Computed properties of Mg2NiS4 (Imma)

Mg2NiS4 was modelled from Mg2NiO4 (Imma; itself a constructed crystal) by replacing O by S.

r2SCAN: meta-GGA DFT (VASP), gave the structure
PBEsol: plane-wave DFT (VASP), relaxed for itself
BEEF-vdW: plane-wave DFT (VASP), relaxed for itself

Computing times, on virtual CPUs of a shared AMD EPYC server
Method | k-points | One run
r2SCAN (VASP) | 6×6×6 | not given
r2SCAN (GPAW) | 6×6×6 | 25 min on 8 CPUs
PBEsol (VASP) | 6×6×6 | not given
BEEF-vdW (VASP) | 6×6×6 | not given
SCAN (VASP) | 6×6×6 | not given
PBEsol+DMFT (w2dynamics) | 6×6×6 | not given
One run is the wall time to compute the 14-atom cell from scratch, at fixed geometry with those k-points, plus any analysis of its bands, orbitals and charges, which differs between methods. DMFT's k-points and times are for primitive cells, which can have fewer atoms, and one run covers its bands and all the iterations of its loop.

The properties listed below are for a state with no moment on Ni. The formation energy's elemental references include the S8 molecule. BEEF-vdW is a GGA with nonlocal correlation for dispersion forces, fitted with surface chemistry in mind. The density of states is a broadened average over interpolated bands, and can be 20% or more from the value at the Fermi level itself.

Property | r2SCAN | PBEsol | BEEF-vdW
Formation energy (eV/atom) | −0.894 | −0.758 | −0.794
Volume per atom (Å³) | 18.88 | 18.53 | 19.46
Density of states within 0.4 eV of E_F (states/eV per atom) | 0.45 | 0.48 | 0.51

It has no band gap in r2SCAN, and the states at the Fermi level are mainly S p and Ni d. Dynamical mean-field theory (PBEsol+DMFT in w2dynamics; U = 8.9 eV and J = 0.93 eV on Ni d; a static U of 3 eV on S p) describes the paramagnet at 600 K. Such results depend on U and J, and some true Mott insulators stay metals. The paramagnet is a Fermi liquid. It has a mass enhancement of 1.1 and no large unscreened d moment.

The crystal is orthorhombic (Imma). Its primitive cell in extended XYZ format, in Å:
14
Lattice="-3.6054 3.5283 5.1943 3.6054 -3.5283 5.1943 3.6054 3.5283 -5.1943" pbc="T T T"
S 0 3.779 2.572
S 3.605 -0.251 2.622
S 3.605 3.277 -2.622
S 0 0.251 7.817
S 1.719 5.293 0.305
S 1.887 -1.764 4.89
S 1.887 1.764 5.499
S 1.719 1.764 -0.305
Mg 0 3.528 0
Mg 0 0 0
Mg 3.605 1.764 1.107
Mg 0 1.764 4.087
Ni 1.803 -1.764 2.597
Ni 1.803 1.764 -2.597